Relaxed structures from a DFT study of acetic acid adsorbed on bare β-Ga2O3(010)

They can include metastable forms and reference structures, such as a clean host or a free molecule. Learned potentials proposed many of the starting structures, and made any amorphous part.

A slab (48 Ga and 72 O atoms), relaxed in r2SCAN+rVV10 with the first 40 atoms held:
120
Lattice="11.595 0 0 -2.9132 11.8541 0 0 0 25" pbc="T T F"
O 1.456 0.069 5.014
O 7.253 0.069 5.014
O 1.499 3.641 5.036
O 7.296 3.641 5.036
O 4.134 3.983 5
O 9.931 3.983 5
O -1.263 7.878 5.001
O 4.535 7.878 5.001
O 1.372 8.219 5.035
O 7.17 8.219 5.035
O 1.415 11.791 5.014
O 7.213 11.791 5.014
Ga 1.415 1.8 5.404
Ga 7.213 1.8 5.404
Ga -0.049 4.481 5.366
Ga 5.748 4.481 5.366
Ga 2.92 7.38 5.366
Ga 8.718 7.38 5.366
Ga 1.456 10.06 5.404
Ga 7.253 10.06 5.404
Ga 4.34 0.983 6.488
Ga 10.137 0.983 6.488
Ga 3.006 4.064 6.47
Ga 8.803 4.064 6.47
Ga -0.135 7.796 6.471
Ga 5.663 7.796 6.471
Ga -1.469 10.877 6.488
Ga 4.329 10.877 6.488
O 0.099 5.854 6.574
O 5.896 5.854 6.574
O 2.772 6.006 6.574
O 8.57 6.006 6.574
O 0.068 2.008 6.723
O 5.866 2.008 6.723
O 2.818 2.07 6.684
O 8.616 2.07 6.684
O 0.053 9.79 6.684
O 5.85 9.79 6.684
O 2.803 9.852 6.723
O 8.6 9.852 6.723
O 9.981 4.1 8.049
O 4.468 7.748 8.046
O 1.496 0.014 8.091
O 4.281 0.036 8.11
O 7.268 0.007 8.095
O 10.105 0.001 8.088
O 1.59 3.901 8.133
O 4.221 4.099 8.075
O -1.322 7.731 8.052
O 1.296 7.954 8.105
Ga 1.323 1.912 8.211
O 7.348 3.891 8.151
Ga 0.015 4.915 8.189
Ga 5.833 4.976 8.224
Ga 2.841 6.925 8.189
Ga 8.652 6.902 8.216
O 7.113 7.96 8.153
Ga 1.547 9.968 8.231
Ga 7.095 1.908 8.277
Ga 7.346 9.951 8.268
Ga 3.057 4.036 9.537
Ga 8.822 3.991 9.539
Ga -0.149 7.794 9.532
Ga 5.63 7.899 9.528
Ga 10.065 1.003 9.6
O 0.05 1.978 9.641
O 8.558 2.075 9.63
O 0.098 9.753 9.593
O 5.884 9.789 9.559
Ga 4.349 10.82 9.597
Ga -1.387 10.854 9.619
Ga 4.277 1.045 9.658
O 2.727 2.133 9.701
O 0.075 5.875 9.729
O 2.862 5.947 9.75
O 8.556 5.892 9.741
O 2.753 9.911 9.707
O 8.602 9.971 9.718
O 5.891 1.902 9.76
O 5.815 5.978 9.767
O -1.4 7.816 11.02
O 1.52 0.038 11.123
O 10.021 3.91 11.091
O 1.355 8.015 11.07
O 4.464 8.101 11.095
O 1.258 11.82 11.093
O 10.072 0.031 11.211
Ga 1.158 1.869 11.165
O 4.188 4.005 11.207
Ga 2.934 7.104 11.24
Ga 1.451 9.959 11.213
O 4.468 11.777 11.201
O 7.182 3.764 11.262
Ga 6.866 1.81 11.448
O 1.483 3.843 11.358
Ga -0.094 4.977 11.365
Ga 5.792 4.996 11.378
Ga 8.657 6.864 11.36
O 7.3 8.183 11.368
Ga 7.86 10.063 11.458
Ga 2.861 4.571 12.319
Ga 8.668 4.029 12.424
Ga -0.102 7.792 12.379
Ga 10.17 1.356 12.488
Ga 5.784 7.862 12.483
Ga 4.301 10.486 12.505
O 0.044 9.591 12.587
O 0.205 1.933 12.748
O 8.618 2.203 12.818
O 8.647 5.769 12.796
O 0.024 6.057 12.798
O 5.767 6.106 12.784
O 2.884 6.229 12.84
O 2.553 10.407 12.832
Ga -1.139 11.05 12.848
Ga 4.543 0.347 12.919
O 5.761 1.651 12.879
O 8.806 10.31 12.968
O 5.681 9.573 13.125
O 2.909 0.357 13.661
